Relaxed structures: P-62m Pd2Si(10-10) on Cmm2 V2MoO8(010)

3 cells of Pd2Si(10-10) on 5 of V2MoO8(010), with [0001] along [100]; the film is strained by +4.7% and +3.1% in the plane and −4.9% along its normal. The learned potential PET-MAD placed the film on the substrate, for up to three pairs of terminations. DFT then relaxed up to 6 Å on each side of the interface, with the rest of the substrate held and the rest of the film rigid, and the same atoms of each slab alone.

The interface (15 Mo, 120 O, 54 Pd, 27 Si and 30 V atoms), relaxed in r2SCAN+rVV10:
246
Lattice="3.6542 0 0 0 19.9956 0 0 0 57.6" pbc="T T F"
O 1.704 3.449 6.999
O 1.704 7.449 6.999
O 1.704 11.448 6.999
O 1.704 15.447 6.999
O 1.704 19.446 6.999
O 3.588 1.367 7.166
O 3.588 5.366 7.166
O 3.588 9.365 7.166
O 3.588 13.364 7.166
O 3.588 17.363 7.166
V 0.068 3.779 7.403
V 0.068 7.778 7.403
V 0.068 11.777 7.403
V 0.068 15.776 7.403
V 0.068 19.776 7.403
O 3.653 3.598 9.138
O 3.653 7.597 9.138
O 3.653 11.597 9.138
O 3.653 15.596 9.138
O 3.653 19.595 9.138
O 3.568 1.61 11.009
O 1.772 3.528 11.016
Mo 3.525 3.912 11.008
O 3.568 5.609 11.009
O 1.772 7.527 11.016
Mo 3.525 7.912 11.008
O 3.568 9.608 11.009
O 1.772 11.526 11.016
Mo 3.525 11.911 11.008
O 3.568 13.607 11.009
O 1.772 15.525 11.016
Mo 3.525 15.91 11.008
O 3.568 17.606 11.009
O 1.772 19.525 11.016
Mo 3.525 19.909 11.008
O 0 3.604 12.874
O 0 7.604 12.874
O 0 11.603 12.874
O 0 15.602 12.874
O 0 19.601 12.874
O 0 1.577 14.599
V 0 3.973 14.607
O 0 5.576 14.599
V 0 7.972 14.607
O 0 9.575 14.599
V 0 11.971 14.607
O 0 13.575 14.599
V 0 15.97 14.607
O 0 17.574 14.599
V 0 19.97 14.607
O 1.827 3.65 15.009
O 1.827 7.649 15.009
O 1.827 11.648 15.009
O 1.827 15.647 15.009
O 1.827 19.646 15.009
O 0 3.65 16.586
O 0 7.649 16.586
O 0 11.648 16.586
O 0 15.647 16.586
O 0 19.646 16.586
O 1.827 1.577 16.996
V 1.827 3.973 16.988
O 1.827 5.576 16.996
V 1.827 7.972 16.988
O 1.827 9.575 16.996
V 1.827 11.971 16.988
O 1.827 13.575 16.996
V 1.827 15.97 16.988
O 1.827 17.574 16.996
V 1.827 19.97 16.988
O 1.827 3.604 18.72
O 1.827 7.604 18.72
O 1.827 11.603 18.72
O 1.827 15.602 18.72
O 1.827 19.601 18.72
O 1.827 1.603 20.597
O 0 3.535 20.597
Mo 1.827 3.897 20.597
O 1.827 5.603 20.597
O 0 7.534 20.597
Mo 1.827 7.896 20.597
O 1.827 9.602 20.597
O 0 11.533 20.597
Mo 1.827 11.895 20.597
O 1.827 13.601 20.597
O 0 15.532 20.597
Mo 1.827 15.894 20.597
O 1.827 17.6 20.597
O 0 19.531 20.597
Mo 1.827 19.893 20.597
O 1.827 3.604 22.474
O 1.827 7.604 22.474
O 1.827 11.603 22.474
O 1.827 15.602 22.474
O 1.827 19.601 22.474
O 1.827 1.577 24.198
V 1.827 3.973 24.206
O 1.827 5.576 24.198
V 1.827 7.972 24.206
O 1.827 9.575 24.198
V 1.827 11.971 24.206
O 1.827 13.575 24.198
V 1.827 15.97 24.206
O 1.827 17.574 24.198
V 1.827 19.97 24.206
O 0 3.65 24.608
O 0 7.649 24.608
O 0 11.648 24.608
O 0 15.647 24.608
O 0 19.646 24.608
O 1.827 3.65 26.185
O 1.827 7.649 26.185
O 1.827 11.648 26.185
O 1.827 15.647 26.185
O 1.827 19.646 26.185
O 0 1.577 26.595
V 0 3.973 26.587
O 0 5.576 26.595
V 0 7.972 26.587
O 0 9.575 26.595
V 0 11.971 26.587
O 0 13.575 26.595
V 0 15.97 26.587
O 0 17.574 26.595
V 0 19.97 26.587
O 0 3.604 28.319
O 0 7.604 28.319
O 0 11.603 28.319
O 0 15.602 28.319
O 0 19.601 28.319
O 0.016 1.556 30.139
Mo 0.041 19.85 30.134
Mo 3.652 3.8 30.15
O 1.811 7.417 30.226
Mo 3.633 7.811 30.152
O 1.822 11.432 30.243
Mo 3.65 11.819 30.176
O 1.828 15.438 30.249
Mo 0.003 15.842 30.162
O 1.826 3.423 30.255
O 3.647 5.5 30.298
O 3.64 9.508 30.251
O 3.652 13.519 30.317
O 0.011 17.55 30.274
O 1.854 19.44 30.286
O 3.629 7.474 32.146
O 3.642 3.409 32.196
O 3.647 11.402 32.162
O 3.643 15.674 32.214
O 0.059 19.934 32.211
V 3.426 6.942 33.715
V 3.625 3.454 33.844
V 3.645 11.164 33.828
V 3.628 16.128 33.807
V 0.215 19.691 33.827
O 1.796 6.806 33.89
O 3.63 17.801 33.93
O 1.822 3.197 34.147
O 1.816 10.641 34.1
O 1.808 15.769 34.202
O 1.842 19.593 34.167
O 3.653 5.136 34.257
O 3.643 12.664 34.464
O 3.634 1.389 34.7
O 3.646 8.405 34.791
Pd 1.802 10.08 36.24
Pd 1.796 3.255 36.289
Pd 1.786 16.446 36.307
Si 3.618 1.537 36.376
Si 3.635 8.256 36.434
Pd 3.627 5.695 36.615
Pd 3.623 12.525 36.66
Si 3.618 14.896 36.735
Pd 3.609 18.996 36.682
Pd 1.788 0.854 37.935
Pd 1.802 7.562 37.916
Si 1.799 4.945 38.028
Si 1.782 18.272 38.047
Si 1.796 11.588 38.051
Pd 1.793 14.202 38.23
Pd 3.624 3.219 38.312
Pd 3.626 9.866 38.286
Pd 3.613 16.588 38.395
Pd 3.624 5.878 39.438
Pd 3.622 12.468 39.471
Pd 3.615 19.229 39.475
Si 3.619 1.553 39.901
Si 3.623 8.2 39.908
Si 3.621 14.825 39.947
Pd 1.794 3.95 40.389
Pd 1.795 10.552 40.378
Pd 1.789 17.309 40.425
Pd 1.795 0.447 41.289
Pd 1.795 7.112 41.289
Pd 1.795 13.777 41.289
Si 3.615 4.978 41.694
Si 3.615 11.643 41.694
Si 3.615 18.308 41.694
Pd 3.623 2.565 42.026
Pd 3.623 9.23 42.026
Pd 3.623 15.896 42.026
Si 1.796 1.69 43.434
Pd 1.794 4.339 43.433
Pd 3.622 6.613 43.435
Si 1.796 8.355 43.434
Pd 1.794 11.004 43.433
Pd 3.622 13.278 43.435
Si 1.796 15.02 43.434
Pd 1.794 17.669 43.433
Pd 3.622 19.944 43.435
Pd 3.622 2.568 44.843
Pd 3.622 9.234 44.843
Pd 3.622 15.899 44.843
Si 3.615 4.978 45.176
Si 3.615 11.643 45.176
Si 3.615 18.308 45.176
Pd 1.795 0.448 45.579
Pd 1.795 7.114 45.579
Pd 1.795 13.779 45.579
Pd 1.793 3.876 46.521
Pd 1.793 10.541 46.521
Pd 1.793 17.206 46.521
Si 3.62 1.572 46.978
Si 3.62 8.238 46.978
Si 3.62 14.903 46.978
Pd 3.621 5.865 47.355
Pd 3.621 12.531 47.355
Pd 3.621 19.196 47.355
Pd 3.621 3.289 48.589
Pd 3.621 9.954 48.589
Pd 3.621 16.619 48.589
Pd 1.792 0.875 48.731
Pd 1.792 7.54 48.731
Pd 1.792 14.205 48.731
Si 1.794 4.958 48.836
Si 1.794 11.623 48.836
Si 1.794 18.288 48.836
Pd 3.62 5.811 50.181
Pd 3.62 12.476 50.181
Pd 3.62 19.141 50.181
Si 3.617 1.577 50.353
Si 3.617 8.243 50.353
Si 3.617 14.908 50.353
Pd 1.793 3.121 50.605
Pd 1.793 9.786 50.605
Pd 1.793 16.451 50.605

The strained slab of P-62m Pd2Si(10-10) alone (54 Pd and 27 Si atoms), relaxed in r2SCAN+rVV10:
81
Lattice="3.6542 0 0 0 19.9956 0 0 0 28" pbc="T T F"
Pd 1.792 3.108 6.828
Pd 1.792 9.773 6.828
Pd 1.792 16.439 6.828
Si 3.619 1.545 7.085
Si 3.619 8.21 7.085
Si 3.619 14.875 7.085
Pd 3.619 5.792 7.241
Pd 3.619 12.457 7.241
Pd 3.619 19.122 7.241
Si 1.792 4.913 8.577
Si 1.792 11.579 8.577
Si 1.792 18.244 8.577
Pd 1.792 0.854 8.686
Pd 1.792 7.519 8.686
Pd 1.792 14.184 8.686
Pd 3.619 3.226 8.863
Pd 3.619 9.891 8.863
Pd 3.619 16.556 8.863
Pd 3.619 5.832 10.053
Pd 3.619 12.497 10.053
Pd 3.619 19.162 10.052
Si 3.62 1.518 10.468
Si 3.62 8.184 10.468
Si 3.62 14.849 10.468
Pd 1.791 3.901 10.944
Pd 1.791 10.566 10.944
Pd 1.791 17.231 10.944
Pd 1.793 0.419 11.856
Pd 1.793 7.085 11.856
Pd 1.793 13.75 11.856
Si 3.614 4.95 12.26
Si 3.614 11.616 12.26
Si 3.614 18.281 12.26
Pd 3.622 2.538 12.593
Pd 3.622 9.203 12.593
Pd 3.622 15.868 12.593
Si 1.794 1.662 14.001
Pd 1.792 4.311 14
Pd 3.62 6.586 14.001
Si 1.794 8.327 14.001
Pd 1.792 10.977 14
Pd 3.62 13.251 14.001
Si 1.794 14.993 14.001
Pd 1.792 17.642 14
Pd 3.62 19.916 14.001
Pd 3.62 2.541 15.409
Pd 3.62 9.206 15.409
Pd 3.62 15.871 15.409
Si 3.614 4.95 15.742
Si 3.614 11.615 15.742
Si 3.614 18.281 15.742
Pd 1.793 0.421 16.146
Pd 1.793 7.086 16.146
Pd 1.793 13.751 16.146
Pd 1.792 3.848 17.088
Pd 1.792 10.514 17.088
Pd 1.792 17.179 17.088
Si 3.618 1.545 17.545
Si 3.618 8.21 17.545
Si 3.618 14.875 17.545
Pd 3.619 5.838 17.922
Pd 3.619 12.503 17.922
Pd 3.619 19.168 17.922
Pd 3.62 3.261 19.155
Pd 3.62 9.926 19.155
Pd 3.62 16.592 19.155
Pd 1.791 0.847 19.298
Pd 1.791 7.512 19.298
Pd 1.791 14.178 19.298
Si 1.792 4.93 19.402
Si 1.792 11.595 19.402
Si 1.792 18.261 19.402
Pd 3.619 5.783 20.747
Pd 3.619 12.448 20.747
Pd 3.619 19.113 20.747
Si 3.615 1.55 20.919
Si 3.615 8.215 20.919
Si 3.615 14.88 20.919
Pd 1.792 3.093 21.171
Pd 1.792 9.758 21.171
Pd 1.792 16.424 21.171

The interface (15 Mo, 120 O, 54 Pd, 27 Si and 30 V atoms), relaxed in r2SCAN+rVV10:
246
Lattice="3.6542 0 0 0 19.9956 0 0 0 57.6" pbc="T T F"
O 1.704 3.449 7.048
O 1.704 7.449 7.048
O 1.704 11.448 7.048
O 1.704 15.447 7.048
O 1.704 19.446 7.048
O 3.588 1.367 7.215
O 3.588 5.366 7.215
O 3.588 9.365 7.215
O 3.588 13.364 7.215
O 3.588 17.363 7.215
V 0.068 3.779 7.452
V 0.068 7.778 7.452
V 0.068 11.777 7.452
V 0.068 15.776 7.452
V 0.068 19.776 7.452
O 3.653 3.598 9.187
O 3.653 7.597 9.187
O 3.653 11.597 9.187
O 3.653 15.596 9.187
O 3.653 19.595 9.187
O 3.568 1.61 11.059
O 1.772 3.528 11.065
Mo 3.525 3.912 11.057
O 3.568 5.609 11.059
O 1.772 7.527 11.065
Mo 3.525 7.912 11.057
O 3.568 9.608 11.059
O 1.772 11.526 11.065
Mo 3.525 11.911 11.057
O 3.568 13.607 11.059
O 1.772 15.525 11.065
Mo 3.525 15.91 11.057
O 3.568 17.606 11.059
O 1.772 19.525 11.065
Mo 3.525 19.909 11.057
O 0 3.604 12.923
O 0 7.604 12.923
O 0 11.603 12.923
O 0 15.602 12.923
O 0 19.601 12.923
O 0 1.577 14.648
O 0 5.576 14.648
O 0 9.575 14.648
O 0 13.575 14.648
O 0 17.574 14.648
V 0 3.973 14.656
V 0 7.972 14.656
V 0 11.971 14.656
V 0 15.97 14.656
V 0 19.97 14.656
O 1.827 3.65 15.058
O 1.827 7.649 15.058
O 1.827 11.648 15.058
O 1.827 15.647 15.058
O 1.827 19.646 15.058
O 0 3.65 16.635
O 0 7.649 16.635
O 0 11.648 16.635
O 0 15.647 16.635
O 0 19.646 16.635
O 1.827 1.577 17.045
V 1.827 3.973 17.037
O 1.827 5.576 17.045
V 1.827 7.972 17.037
O 1.827 9.575 17.045
V 1.827 11.971 17.037
O 1.827 13.575 17.045
V 1.827 15.97 17.037
O 1.827 17.574 17.045
V 1.827 19.97 17.037
O 1.827 3.604 18.769
O 1.827 7.604 18.769
O 1.827 11.603 18.769
O 1.827 15.602 18.769
O 1.827 19.601 18.769
O 1.827 1.603 20.646
O 0 3.535 20.646
Mo 1.827 3.897 20.646
O 1.827 5.603 20.646
O 0 7.534 20.646
Mo 1.827 7.896 20.646
O 1.827 9.602 20.646
O 0 11.533 20.646
Mo 1.827 11.895 20.646
O 1.827 13.601 20.646
O 0 15.532 20.646
Mo 1.827 15.894 20.646
O 1.827 17.6 20.646
O 0 19.531 20.646
Mo 1.827 19.893 20.646
O 1.827 3.604 22.523
O 1.827 7.604 22.523
O 1.827 11.603 22.523
O 1.827 15.602 22.523
O 1.827 19.601 22.523
O 1.827 1.577 24.247
O 1.827 5.576 24.247
O 1.827 9.575 24.247
O 1.827 13.575 24.247
O 1.827 17.574 24.247
V 1.827 3.973 24.255
V 1.827 7.972 24.255
V 1.827 11.971 24.255
V 1.827 15.97 24.255
V 1.827 19.97 24.255
O 0 3.65 24.657
O 0 7.649 24.657
O 0 11.648 24.657
O 0 15.647 24.657
O 0 19.646 24.657
O 1.827 3.65 26.234
O 1.827 7.649 26.234
O 1.827 11.648 26.234
O 1.827 15.647 26.234
O 1.827 19.646 26.234
O 0 1.577 26.644
V 0 3.973 26.636
O 0 5.576 26.644
V 0 7.972 26.636
O 0 9.575 26.644
V 0 11.971 26.636
O 0 13.575 26.644
V 0 15.97 26.636
O 0 17.574 26.644
V 0 19.97 26.636
O 0 3.604 28.368
O 0 7.604 28.368
O 0 11.603 28.368
O 0 15.602 28.368
O 0 19.601 28.368
O 0 5.532 30.139
Mo 0 3.837 30.181
Mo 0 7.787 30.207
Mo 0 11.775 30.212
Mo 0 15.839 30.207
Mo 0.001 19.889 30.183
O 0.001 1.606 30.262
O 1.827 7.431 30.254
O 1.827 11.387 30.341
O 1.827 15.422 30.348
O 0 17.537 30.268
O 1.827 19.479 30.261
O 1.827 3.462 30.412
O 0 9.486 30.423
O 0 13.47 30.392
O 0 7.133 32.105
O 0 19.682 32.126
O 0 15.733 32.331
O 0 3.905 32.384
O 0 11.429 32.365
V 0 0.062 33.75
V 3.654 7.425 33.751
O 0 9.085 33.843
O 0 1.733 33.88
V 0 16.303 33.89
V 0 3.689 34.001
V 0 11.054 33.961
O 1.827 7.133 34.068
O 0 17.938 34.072
O 1.827 19.828 34.086
O 1.827 15.951 34.519
O 0 5.245 34.654
O 1.827 10.629 34.73
O 0 12.544 34.749
O 1.827 3.307 34.791
Pd 1.826 13.941 35.924
Pd 1.827 0.16 36.148
Pd 1.827 7.527 36.134
Si 1.827 2.587 36.312
Si 1.827 9.918 36.264
Si 1.827 16.296 36.268
Pd 0 17.9 36.385
Pd 0 5.534 36.888
Pd 3.653 12.113 36.934
Pd 0 9.015 37.518
Pd 0 1.823 37.636
Pd 3.654 15.242 37.663
Si 1.826 13.217 38.118
Si 1.827 6.411 38.157
Pd 1.827 3.925 38.33
Si 1.825 19.759 38.333
Pd 1.827 10.815 38.522
Pd 1.827 17.411 38.459
Si 0 3.229 39.847
Pd 3.654 5.816 39.85
Pd 1.827 8.127 39.819
Pd 1.827 1.504 39.9
Si 0 9.892 39.883
Pd 3.653 12.559 39.912
Pd 1.827 14.815 39.86
Si 0 16.522 39.858
Pd 3.653 19.167 39.941
Pd 1.828 4.097 41.275
Pd 1.828 10.762 41.275
Pd 1.828 17.427 41.275
Si 1.821 6.506 41.608
Si 1.821 13.171 41.608
Si 1.821 19.836 41.608
Pd 0.001 1.977 42.011
Pd 0.001 8.642 42.011
Pd 0.001 15.307 42.011
Pd 0.001 5.308 43.049
Pd 0.001 11.973 43.049
Pd 0.001 18.638 43.049
Si 1.822 3.174 43.453
Si 1.822 9.839 43.453
Si 1.822 16.504 43.453
Pd 1.83 0.761 43.785
Pd 1.83 7.426 43.785
Pd 1.83 14.091 43.785
Pd 0 2.535 45.193
Pd 1.828 4.809 45.194
Si 0.002 6.551 45.194
Pd 0 9.2 45.193
Pd 1.828 11.474 45.194
Si 0.002 13.216 45.194
Pd 0 15.865 45.193
Pd 1.828 18.139 45.194
Si 0.002 19.881 45.194
Pd 1.827 0.751 46.616
Pd 1.827 7.416 46.616
Pd 1.827 14.082 46.616
Si 1.824 3.222 46.939
Si 1.824 9.888 46.939
Si 1.824 16.553 46.939
Pd 0.001 5.237 47.29
Pd 0.001 11.902 47.29
Pd 0.001 18.567 47.29
Pd 3.653 2.15 48.244
Pd 3.653 8.816 48.244
Pd 3.653 15.481 48.244
Si 1.823 6.58 48.798
Si 1.823 13.245 48.798
Si 1.823 19.91 48.798
Pd 1.826 4.166 49.201
Pd 1.826 10.832 49.201
Pd 1.826 17.497 49.201
Pd 3.649 6.024 50.187
Pd 3.649 12.689 50.187
Pd 3.649 19.354 50.187
Pd 1.825 1.648 50.437
Si 0 3.247 50.446
Pd 1.825 8.313 50.437
Si 0 9.912 50.446
Pd 1.825 14.979 50.437
Si 0 16.578 50.446

The strained slab of P-62m Pd2Si(10-10) alone (54 Pd and 27 Si atoms), relaxed in r2SCAN+rVV10:
81
Lattice="3.6542 0 0 0 19.9956 0 0 0 28" pbc="T T F"
Pd 1.814 8.081 6.777
Pd 1.803 14.303 6.776
Pd 1.815 0.53 6.889
Si 1.81 10.386 7.133
Si 1.816 16.657 7.127
Pd 3.643 18.23 7.141
Si 1.816 2.886 7.249
Pd 3.632 12.05 7.3
Pd 3.642 6.097 7.74
Pd 3.641 9.285 8.491
Pd 3.638 15.619 8.547
Pd 3.643 2.105 8.622
Si 1.815 7.023 8.876
Si 1.857 13.66 8.937
Si 1.815 0.236 9.098
Pd 1.815 4.394 9.085
Pd 1.815 17.867 9.241
Pd 1.812 11.322 9.322
Si 3.643 3.707 10.638
Pd 1.815 8.589 10.646
Pd 1.816 1.961 10.728
Pd 3.642 6.285 10.693
Si 3.642 10.352 10.684
Pd 3.643 13.019 10.709
Pd 1.815 15.278 10.684
Si 3.643 16.989 10.666
Pd 3.642 19.613 10.719
Pd 1.817 4.561 12.08
Pd 1.817 11.226 12.08
Pd 1.817 17.892 12.08
Si 1.81 0.305 12.413
Si 1.81 6.971 12.413
Si 1.81 13.636 12.413
Pd 3.644 2.441 12.816
Pd 3.644 9.106 12.816
Pd 3.644 15.772 12.816
Pd 3.645 5.772 13.854
Pd 3.645 12.438 13.854
Pd 3.645 19.103 13.854
Si 1.811 3.638 14.258
Si 1.811 10.303 14.258
Si 1.811 16.968 14.258
Pd 1.819 1.225 14.591
Pd 1.819 7.89 14.591
Pd 1.819 14.556 14.591
Si 3.646 0.35 15.999
Pd 3.643 2.999 15.998
Pd 1.817 5.273 15.999
Si 3.646 7.015 15.999
Pd 3.643 9.664 15.998
Pd 1.817 11.938 15.999
Si 3.646 13.68 15.999
Pd 3.643 16.329 15.998
Pd 1.817 18.604 15.999
Pd 1.816 1.216 17.422
Pd 1.816 7.881 17.422
Pd 1.816 14.546 17.422
Si 1.813 3.687 17.744
Si 1.813 10.352 17.744
Si 1.813 17.017 17.744
Pd 3.644 5.701 18.095
Pd 3.644 12.367 18.095
Pd 3.644 19.032 18.095
Pd 3.642 2.615 19.049
Pd 3.642 9.28 19.049
Pd 3.642 15.945 19.049
Si 1.812 0.379 19.603
Si 1.812 7.044 19.603
Si 1.812 13.709 19.603
Pd 1.815 4.631 20.006
Pd 1.815 11.296 20.006
Pd 1.815 17.961 20.006
Pd 3.638 6.488 20.992
Pd 3.638 13.153 20.992
Pd 3.638 19.819 20.992
Pd 1.814 2.113 21.243
Pd 1.814 8.778 21.243
Pd 1.814 15.443 21.243
Si 3.643 3.712 21.251
Si 3.643 10.377 21.251
Si 3.643 17.042 21.251

The interface (15 Mo, 120 O, 54 Pd, 27 Si and 30 V atoms), relaxed in r2SCAN+rVV10:
246
Lattice="3.6542 0 0 0 19.9956 0 0 0 57.6" pbc="T T F"
O 1.704 3.449 6.921
O 1.704 7.449 6.921
O 1.704 11.448 6.921
O 1.704 15.447 6.921
O 1.704 19.446 6.921
O 3.588 1.367 7.089
O 3.588 5.366 7.089
O 3.588 9.365 7.089
O 3.588 13.364 7.089
O 3.588 17.363 7.089
V 0.068 3.779 7.326
V 0.068 7.778 7.326
V 0.068 11.777 7.326
V 0.068 15.776 7.326
V 0.068 19.776 7.326
O 3.653 3.598 9.06
O 3.653 7.597 9.06
O 3.653 11.597 9.06
O 3.653 15.596 9.06
O 3.653 19.595 9.06
O 3.568 1.61 10.932
O 1.772 3.528 10.938
Mo 3.525 3.912 10.93
O 3.568 5.609 10.932
O 1.772 7.527 10.938
Mo 3.525 7.912 10.93
O 3.568 9.608 10.932
O 1.772 11.526 10.938
Mo 3.525 11.911 10.93
O 3.568 13.607 10.932
O 1.772 15.525 10.938
Mo 3.525 15.91 10.93
O 3.568 17.606 10.932
O 1.772 19.525 10.938
Mo 3.525 19.909 10.93
O 0 3.604 12.796
O 0 7.604 12.796
O 0 11.603 12.796
O 0 15.602 12.796
O 0 19.601 12.796
O 0 1.577 14.521
V 0 3.973 14.529
O 0 5.576 14.521
V 0 7.972 14.529
O 0 9.575 14.521
V 0 11.971 14.529
O 0 13.575 14.521
V 0 15.97 14.529
O 0 17.574 14.521
V 0 19.97 14.529
O 1.827 3.65 14.931
O 1.827 7.649 14.931
O 1.827 11.648 14.931
O 1.827 15.647 14.931
O 1.827 19.646 14.931
O 0 3.65 16.508
O 0 7.649 16.508
O 0 11.648 16.508
O 0 15.647 16.508
O 0 19.646 16.508
O 1.827 1.577 16.918
V 1.827 3.973 16.91
O 1.827 5.576 16.918
V 1.827 7.972 16.91
O 1.827 9.575 16.918
V 1.827 11.971 16.91
O 1.827 13.575 16.918
V 1.827 15.97 16.91
O 1.827 17.574 16.918
V 1.827 19.97 16.91
O 1.827 3.604 18.642
O 1.827 7.604 18.642
O 1.827 11.603 18.642
O 1.827 15.602 18.642
O 1.827 19.601 18.642
O 1.827 1.603 20.519
O 0 3.535 20.519
Mo 1.827 3.897 20.519
O 1.827 5.603 20.519
O 0 7.534 20.519
Mo 1.827 7.896 20.519
O 1.827 9.602 20.519
O 0 11.533 20.519
Mo 1.827 11.895 20.519
O 1.827 13.601 20.519
O 0 15.532 20.519
Mo 1.827 15.894 20.519
O 1.827 17.6 20.519
O 0 19.531 20.519
Mo 1.827 19.893 20.519
O 1.827 3.604 22.396
O 1.827 7.604 22.396
O 1.827 11.603 22.396
O 1.827 15.602 22.396
O 1.827 19.601 22.396
O 1.827 1.577 24.12
V 1.827 3.973 24.128
O 1.827 5.576 24.12
V 1.827 7.972 24.128
O 1.827 9.575 24.12
V 1.827 11.971 24.128
O 1.827 13.575 24.12
V 1.827 15.97 24.128
O 1.827 17.574 24.12
V 1.827 19.97 24.128
O 0 3.65 24.53
O 0 7.649 24.53
O 0 11.648 24.53
O 0 15.647 24.53
O 0 19.646 24.53
O 1.827 3.65 26.107
O 1.827 7.649 26.107
O 1.827 11.648 26.107
O 1.827 15.647 26.107
O 1.827 19.646 26.107
O 0 1.577 26.517
V 0 3.973 26.509
O 0 5.576 26.517
V 0 7.972 26.509
O 0 9.575 26.517
V 0 11.971 26.509
O 0 13.575 26.517
V 0 15.97 26.509
O 0 17.574 26.517
V 0 19.97 26.509
O 0 3.604 28.242
O 0 7.604 28.242
O 0 11.603 28.242
O 0 15.602 28.242
O 0 19.601 28.242
O 0.005 1.558 30.143
Mo 3.638 3.85 30.052
O 3.641 5.553 30.077
Mo 3.641 7.811 30.072
Mo 3.649 11.784 30.05
Mo 0.018 15.756 30.089
Mo 0.022 19.847 30.091
O 1.811 3.45 30.224
O 1.813 7.434 30.179
O 3.644 9.517 30.195
O 1.82 11.4 30.185
O 0.005 13.484 30.184
O 1.845 15.373 30.202
O 1.856 19.418 30.177
O 0.025 17.445 30.303
O 3.61 7.465 32.099
O 3.625 11.467 32.11
O 0.099 19.741 32.12
O 3.584 3.811 32.151
O 0.064 15.234 32.219
V 0.096 0.222 33.726
V 3.582 7.719 33.733
V 3.601 11.3 33.723
V 3.531 3.94 33.778
O 3.563 9.425 33.845
V 0.055 14.944 33.83
O 0.039 1.861 33.883
O 3.523 5.602 34.081
O 1.725 7.567 34.239
O 0.055 13.063 34.163
O 2.02 19.791 34.166
O 1.999 14.911 34.276
O 1.749 11.077 34.428
O 1.7 3.721 34.489
O 0.408 16.73 34.559
Si 1.138 17.248 35.933
Pd 3.017 18.957 35.992
Si 1.645 10.967 36.117
Si 1.559 3.985 36.18
Pd 3.412 5.702 36.294
Pd 1.381 1.209 36.44
Pd 1.608 7.929 36.412
Pd 3.442 12.594 36.359
Pd 1.479 14.776 36.518
Pd 3.435 9.901 37.273
Pd 3.321 3.082 37.413
Pd 3.15 16.656 37.533
Si 3.22 0.619 37.815
Si 3.428 7.475 37.88
Si 3.319 14.292 37.992
Pd 1.317 18.682 38.206
Pd 1.502 5.05 38.444
Pd 1.563 11.73 38.466
Pd 1.536 8.643 39.243
Pd 1.487 1.989 39.326
Pd 1.448 15.374 39.371
Si 3.324 4.037 39.715
Si 3.378 10.695 39.698
Si 3.293 17.462 39.754
Pd 3.325 6.523 40.03
Pd 3.327 13.181 40.042
Pd 3.261 19.842 40.041
Si 1.48 0.714 41.46
Pd 3.306 2.455 41.46
Pd 1.478 4.73 41.459
Si 1.48 7.379 41.46
Pd 3.306 9.121 41.46
Pd 1.478 11.395 41.459
Si 1.48 14.044 41.46
Pd 3.306 15.786 41.46
Pd 1.478 18.06 41.459
Pd 3.305 6.5 42.868
Pd 3.305 13.165 42.868
Pd 3.305 19.831 42.868
Si 3.299 4.091 43.202
Si 3.299 10.756 43.202
Si 3.299 17.421 43.202
Pd 1.478 1.955 43.605
Pd 1.478 8.62 43.605
Pd 1.478 15.285 43.605
Pd 1.479 5.289 44.642
Pd 1.479 11.954 44.642
Pd 1.479 18.619 44.642
Si 3.299 0.758 45.047
Si 3.299 7.423 45.047
Si 3.299 14.088 45.047
Pd 3.307 3.171 45.379
Pd 3.307 9.836 45.379
Pd 3.307 16.501 45.379
Pd 1.478 1.37 46.721
Pd 1.478 8.035 46.721
Pd 1.478 14.7 46.721
Si 1.48 4.053 46.761
Pd 3.305 5.801 46.829
Si 1.48 10.718 46.761
Pd 3.305 12.466 46.829
Si 1.48 17.384 46.761
Pd 3.305 19.131 46.829
Pd 3.305 3.111 48.129
Pd 3.305 9.776 48.129
Pd 3.305 16.441 48.129
Si 3.302 0.722 48.613
Si 3.302 7.387 48.613
Si 3.302 14.053 48.613
Pd 1.474 5.128 48.991
Pd 1.474 11.793 48.991
Pd 1.474 18.458 48.991
Pd 1.478 1.877 49.841
Pd 1.478 8.542 49.841
Pd 1.478 15.207 49.841
Si 3.298 4.039 50.285
Si 3.298 10.704 50.285
Si 3.298 17.369 50.285
Pd 3.302 6.395 50.675
Pd 3.302 13.06 50.675
Pd 3.302 19.725 50.675
